Relaxed structures from a DFT study of these cases:
- interstitial B in Ag (Fm-3m)
- off-center B on Ag's site in Ag (Fm-3m)

They can include metastable forms and reference structures, such as a clean host or a free molecule. Learned potentials proposed many of the starting structures, and made any amorphous part.

A periodic cell (216 Ag and 1 B atoms), relaxed in r2SCAN:
217
Lattice="0 12.314 12.314 12.314 0 12.314 12.314 12.314 0" pbc="T T T"
B 2.052 2.052 2.052
Ag 8.215 6.163 2.052
Ag 6.163 8.215 2.052
Ag 10.256 8.203 2.052
Ag 8.203 10.256 2.052
Ag 4.119 4.119 4.119
Ag 8.218 4.111 4.111
Ag 6.164 6.164 4.109
Ag 10.262 6.156 4.106
Ag 4.111 8.218 4.111
Ag 8.209 8.209 4.109
Ag 12.308 8.201 4.111
Ag 6.156 10.262 4.106
Ag 10.255 10.255 4.109
Ag 8.201 12.308 4.111
Ag 12.299 12.299 4.119
Ag 14.366 14.366 4.231
Ag 8.215 2.052 6.163
Ag 6.164 4.109 6.164
Ag 10.262 4.106 6.156
Ag 4.109 6.164 6.164
Ag 8.211 6.159 6.159
Ag 12.313 6.156 6.156
Ag 2.052 8.215 6.163
Ag 6.159 8.211 6.159
Ag 10.259 8.207 6.159
Ag 14.366 8.203 6.163
Ag 4.106 10.262 6.156
Ag 8.207 10.259 6.159
Ag 12.309 10.255 6.164
Ag 6.156 12.313 6.156
Ag 10.255 12.309 6.164
Ag 14.366 12.294 6.185
Ag 8.203 14.366 6.163
Ag 12.294 14.366 6.185
Ag 16.438 14.366 6.185
Ag 14.366 16.438 6.185
Ag 6.163 2.052 8.215
Ag 10.256 2.052 8.203
Ag 4.111 4.111 8.218
Ag 8.209 4.109 8.209
Ag 12.308 4.111 8.201
Ag 2.052 6.163 8.215
Ag 6.159 6.159 8.211
Ag 10.259 6.159 8.207
Ag 14.366 6.163 8.203
Ag 4.109 8.209 8.209
Ag 8.209 8.209 8.209
Ag 12.31 8.209 8.209
Ag 2.052 10.256 8.203
Ag 6.159 10.259 8.207
Ag 10.259 10.259 8.211
Ag 14.366 10.256 8.215
Ag 4.111 12.308 8.201
Ag 8.209 12.31 8.209
Ag 12.308 12.308 8.218
Ag 16.425 12.308 8.218
Ag 6.163 14.366 8.203
Ag 10.256 14.366 8.215
Ag 14.366 14.366 8.21
Ag 12.308 16.425 8.218
Ag 8.203 2.052 10.256
Ag 6.156 4.106 10.262
Ag 10.255 4.109 10.255
Ag 4.106 6.156 10.262
Ag 8.207 6.159 10.259
Ag 12.309 6.164 10.255
Ag 2.052 8.203 10.256
Ag 6.159 8.207 10.259
Ag 10.259 8.211 10.259
Ag 14.366 8.215 10.256
Ag 4.109 10.255 10.255
Ag 8.211 10.259 10.259
Ag 12.313 10.262 10.262
Ag 16.42 10.262 10.262
Ag 6.164 12.309 10.255
Ag 10.262 12.313 10.262
Ag 14.366 12.314 10.262
Ag 18.47 12.313 10.262
Ag 8.215 14.366 10.256
Ag 12.314 14.366 10.262
Ag 16.418 14.366 10.262
Ag 10.262 16.42 10.262
Ag 14.366 16.418 10.262
Ag 12.313 18.47 10.262
Ag 8.201 4.111 12.308
Ag 12.299 4.119 12.299
Ag 6.156 6.156 12.313
Ag 10.255 6.164 12.309
Ag 14.366 6.185 12.294
Ag 4.111 8.201 12.308
Ag 8.209 8.209 12.31
Ag 12.308 8.218 12.308
Ag 16.425 8.218 12.308
Ag 6.164 10.255 12.309
Ag 10.262 10.262 12.313
Ag 14.366 10.262 12.314
Ag 18.47 10.262 12.313
Ag 4.119 12.299 12.299
Ag 8.218 12.308 12.308
Ag 12.315 12.315 12.315
Ag 16.417 12.315 12.315
Ag 20.515 12.308 12.308
Ag 6.185 14.366 12.294
Ag 10.262 14.366 12.314
Ag 14.366 14.366 12.315
Ag 18.471 14.366 12.314
Ag 22.548 14.366 12.294
Ag 8.218 16.425 12.308
Ag 12.315 16.417 12.315
Ag 16.417 16.417 12.315
Ag 10.262 18.47 12.313
Ag 14.366 18.471 12.314
Ag 12.308 20.515 12.308
Ag 14.366 22.548 12.294
Ag 14.366 4.231 14.366
Ag 8.203 6.163 14.366
Ag 12.294 6.185 14.366
Ag 16.438 6.185 14.366
Ag 6.163 8.203 14.366
Ag 10.256 8.215 14.366
Ag 14.366 8.21 14.366
Ag 8.215 10.256 14.366
Ag 12.314 10.262 14.366
Ag 16.418 10.262 14.366
Ag 6.185 12.294 14.366
Ag 10.262 12.314 14.366
Ag 14.366 12.315 14.366
Ag 18.471 12.314 14.366
Ag 22.548 12.294 14.366
Ag 4.231 14.366 14.366
Ag 8.21 14.366 14.366
Ag 12.315 14.366 14.366
Ag 16.418 14.366 14.366
Ag 20.523 14.366 14.366
Ag 24.501 14.366 14.366
Ag 6.185 16.438 14.366
Ag 10.262 16.418 14.366
Ag 14.366 16.418 14.366
Ag 18.471 16.418 14.366
Ag 22.548 16.438 14.366
Ag 12.314 18.471 14.366
Ag 16.418 18.471 14.366
Ag 14.366 20.523 14.366
Ag 12.294 22.548 14.366
Ag 16.438 22.548 14.366
Ag 14.366 24.501 14.366
Ag 14.366 6.185 16.438
Ag 12.308 8.218 16.425
Ag 10.262 10.262 16.42
Ag 14.366 10.262 16.418
Ag 8.218 12.308 16.425
Ag 12.315 12.315 16.417
Ag 16.417 12.315 16.417
Ag 6.185 14.366 16.438
Ag 10.262 14.366 16.418
Ag 14.366 14.366 16.418
Ag 18.471 14.366 16.418
Ag 22.548 14.366 16.438
Ag 12.315 16.417 16.417
Ag 16.417 16.417 16.417
Ag 20.515 16.425 16.425
Ag 24.613 16.433 16.433
Ag 14.366 18.471 16.418
Ag 18.47 18.47 16.42
Ag 22.569 18.478 16.423
Ag 16.425 20.515 16.425
Ag 20.523 20.523 16.423
Ag 14.366 22.548 16.438
Ag 18.478 22.569 16.423
Ag 16.433 24.613 16.433
Ag 12.313 10.262 18.47
Ag 10.262 12.313 18.47
Ag 14.366 12.314 18.471
Ag 12.314 14.366 18.471
Ag 16.418 14.366 18.471
Ag 14.366 16.418 18.471
Ag 18.47 16.42 18.47
Ag 22.569 16.423 18.478
Ag 16.42 18.47 18.47
Ag 20.521 18.473 18.473
Ag 24.623 18.478 18.478
Ag 18.473 20.521 18.473
Ag 22.573 20.525 18.473
Ag 16.423 22.569 18.478
Ag 20.525 22.573 18.473
Ag 18.478 24.623 18.478
Ag 12.308 12.308 20.515
Ag 14.366 14.366 20.523
Ag 16.425 16.425 20.515
Ag 20.523 16.423 20.523
Ag 18.473 18.473 20.521
Ag 22.573 18.473 20.525
Ag 16.423 20.523 20.523
Ag 20.523 20.523 20.523
Ag 24.624 20.523 20.523
Ag 18.473 22.573 20.525
Ag 22.573 22.573 20.521
Ag 20.523 24.624 20.523
Ag 14.366 12.294 22.548
Ag 12.294 14.366 22.548
Ag 16.438 14.366 22.548
Ag 14.366 16.438 22.548
Ag 18.478 16.423 22.569
Ag 16.423 18.478 22.569
Ag 20.525 18.473 22.573
Ag 18.473 20.525 22.573
Ag 22.573 20.521 22.573
Ag 20.521 22.573 22.573
Ag 24.623 22.569 22.569
Ag 22.569 24.623 22.569
Ag 14.366 14.366 24.501
Ag 16.433 16.433 24.613
Ag 18.478 18.478 24.623
Ag 20.523 20.523 24.624
Ag 22.569 22.569 24.623
Ag 24.613 24.613 24.613

A periodic cell (215 Ag and 1 B atoms), relaxed in r2SCAN:
216
Lattice="0 12.314 12.314 12.314 0 12.314 12.314 12.314 0" pbc="T T T"
Ag 6.161 6.16 0
Ag 8.21 8.21 0
Ag 8.223 10.271 2.046
Ag 10.306 12.31 2.008
Ag 2.064 4.112 2.064
Ag 6.162 4.108 2.056
Ag 4.11 6.161 2.054
Ag 8.213 6.16 2.053
Ag 6.163 8.214 2.053
Ag 12.314 14.357 2.105
Ag 4.096 -0.001 4.096
Ag 4.109 4.105 4.109
Ag 8.209 4.104 4.105
Ag 2.054 6.161 4.11
Ag 6.159 6.161 4.106
Ag 10.261 6.16 4.101
Ag 4.106 8.211 4.106
Ag 8.213 8.215 4.101
Ag 12.314 8.21 4.104
Ag 6.16 10.262 4.103
Ag 10.268 10.271 4.091
Ag 14.36 10.271 4.091
Ag 8.218 12.313 4.096
Ag 12.314 12.3 4.117
Ag 10.256 14.362 4.114
Ag 14.372 14.362 4.114
Ag 12.314 16.42 4.116
Ag 2.056 4.108 6.162
Ag 6.157 4.105 6.157
Ag 10.258 4.108 6.152
Ag 0 6.16 6.161
Ag 4.106 6.161 6.159
Ag 8.208 6.161 6.155
Ag 12.314 6.16 6.153
Ag 2.053 8.214 6.163
Ag 6.157 8.214 6.157
Ag 10.261 8.214 6.151
Ag 14.367 8.214 6.151
Ag 4.103 10.262 6.16
Ag 8.211 10.262 6.154
Ag 12.314 10.257 6.162
Ag 16.417 10.262 6.154
Ag 6.157 12.309 6.157
Ag 10.259 12.309 6.163
Ag 14.369 12.309 6.163
Ag 8.207 14.362 6.158
Ag 12.314 14.364 6.157
Ag 16.421 14.362 6.158
Ag 10.258 16.422 6.162
Ag 8.218 -0.001 8.218
Ag 4.105 4.104 8.209
Ag 8.205 4.105 8.205
Ag 2.053 6.16 8.213
Ag 6.155 6.161 8.208
Ag 10.26 6.161 8.204
Ag 0 8.21 8.21
Ag 4.101 8.215 8.213
Ag 8.208 8.211 8.208
Ag 12.314 8.207 8.209
Ag 16.42 8.211 8.208
Ag 2.046 10.271 8.223
Ag 6.154 10.262 8.211
Ag 10.262 10.258 8.212
Ag 14.366 10.258 8.212
Ag 18.474 10.262 8.211
Ag 4.096 12.313 8.218
Ag 8.21 12.311 8.21
Ag 12.314 12.312 8.211
Ag 16.418 12.311 8.21
Ag 6.158 14.362 8.207
Ag 10.262 14.365 8.209
Ag 14.366 14.365 8.209
Ag 18.47 14.362 8.207
Ag 8.209 16.418 8.209
Ag 12.314 16.416 8.208
Ag 10.261 18.474 8.213
Ag 6.152 4.108 10.258
Ag 10.25 4.112 10.25
Ag 4.101 6.16 10.261
Ag 8.204 6.161 10.26
Ag 12.314 6.153 10.26
Ag 6.151 8.214 10.261
Ag 10.261 8.206 10.261
Ag 14.367 8.206 10.261
Ag 18.477 8.214 10.261
Ag 4.091 10.271 10.268
Ag 8.212 10.258 10.262
Ag 12.314 10.258 10.263
Ag 16.416 10.258 10.262
Ag 20.537 10.271 10.268
Ag 2.008 12.31 10.306
Ag 6.163 12.309 10.259
Ag 10.263 12.313 10.263
Ag 14.365 12.313 10.263
Ag 18.465 12.309 10.259
Ag 4.114 14.362 10.256
Ag 8.209 14.365 10.262
Ag 12.314 14.365 10.262
Ag 16.419 14.365 10.262
Ag 20.514 14.362 10.256
Ag 6.162 16.422 10.258
Ag 10.261 16.416 10.261
Ag 14.367 16.416 10.261
Ag 8.213 18.474 10.261
Ag 12.314 18.466 10.262
Ag 10.265 20.527 10.265
Ag 14.363 20.527 10.265
Ag 12.314 22.58 10.284
B 12.314 1.401 12.314
Ag 12.314 4.109 12.314
Ag 6.153 6.16 12.314
Ag 10.26 6.153 12.314
Ag 14.368 6.153 12.314
Ag 4.104 8.21 12.314
Ag 8.209 8.207 12.314
Ag 12.314 8.204 12.314
Ag 16.419 8.207 12.314
Ag 6.162 10.257 12.314
Ag 10.263 10.258 12.314
Ag 14.365 10.258 12.314
Ag 18.466 10.257 12.314
Ag 4.117 12.3 12.314
Ag 8.211 12.312 12.314
Ag 12.314 12.314 12.314
Ag 16.417 12.312 12.314
Ag 20.511 12.3 12.314
Ag 2.105 14.357 12.314
Ag 6.157 14.364 12.314
Ag 10.262 14.365 12.314
Ag 14.366 14.365 12.314
Ag 18.471 14.364 12.314
Ag 22.523 14.357 12.314
Ag 4.116 16.42 12.314
Ag 8.208 16.416 12.314
Ag 12.314 16.415 12.314
Ag 16.42 16.416 12.314
Ag 20.512 16.42 12.314
Ag 10.262 18.466 12.314
Ag 14.366 18.466 12.314
Ag 12.314 20.523 12.314
Ag 10.284 22.58 12.314
Ag 14.344 22.58 12.314
Ag 12.314 22.58 14.344
Ag 14.322 24.624 14.322
Ag 12.314 6.153 14.368
Ag 6.151 8.214 14.367
Ag 10.261 8.206 14.367
Ag 14.367 8.206 14.367
Ag 4.091 10.271 14.36
Ag 8.212 10.258 14.366
Ag 12.314 10.258 14.365
Ag 16.416 10.258 14.366
Ag 6.163 12.309 14.369
Ag 10.263 12.313 14.365
Ag 14.365 12.313 14.365
Ag 18.465 12.309 14.369
Ag 4.114 14.362 14.372
Ag 8.209 14.365 14.366
Ag 12.314 14.365 14.366
Ag 16.419 14.365 14.366
Ag 20.514 14.362 14.372
Ag 10.261 16.416 14.367
Ag 14.367 16.416 14.367
Ag 18.466 16.422 14.37
Ag 22.564 16.426 14.378
Ag 12.314 18.466 14.366
Ag 16.415 18.474 14.367
Ag 20.518 18.475 14.368
Ag 10.265 20.527 14.363
Ag 14.363 20.527 14.363
Ag 8.208 8.211 16.42
Ag 12.314 8.207 16.419
Ag 6.154 10.262 16.417
Ag 10.262 10.258 16.416
Ag 14.366 10.258 16.416
Ag 8.21 12.311 16.418
Ag 12.314 12.312 16.417
Ag 16.418 12.311 16.418
Ag 6.158 14.362 16.421
Ag 10.262 14.365 16.419
Ag 14.366 14.365 16.419
Ag 18.47 14.362 16.421
Ag 12.314 16.416 16.42
Ag 16.419 16.418 16.419
Ag 20.518 16.419 16.423
Ag 14.367 18.474 16.415
Ag 18.469 18.475 16.42
Ag 22.574 18.475 16.424
Ag 16.415 20.529 16.415
Ag 10.261 8.214 18.477
Ag 8.211 10.262 18.474
Ag 12.314 10.257 18.466
Ag 10.259 12.309 18.465
Ag 14.369 12.309 18.465
Ag 8.207 14.362 18.47
Ag 12.314 14.364 18.471
Ag 16.421 14.362 18.47
Ag 14.37 16.422 18.466
Ag 18.471 16.419 18.471
Ag 16.42 18.475 18.469
Ag 20.522 18.475 18.473
Ag 18.471 20.528 18.471
Ag 18.471 24.622 18.471
Ag 10.268 10.271 20.537
Ag 12.314 12.3 20.511
Ag 10.256 14.362 20.514
Ag 14.372 14.362 20.514
Ag 12.314 16.42 20.512
Ag 16.423 16.419 20.518
Ag 14.368 18.475 20.518
Ag 18.473 18.475 20.522
Ag 20.526 20.529 20.526
Ag 12.314 14.357 22.523
Ag 14.378 16.426 22.564
Ag 16.424 18.475 22.574
Ag 22.62 24.624 22.62
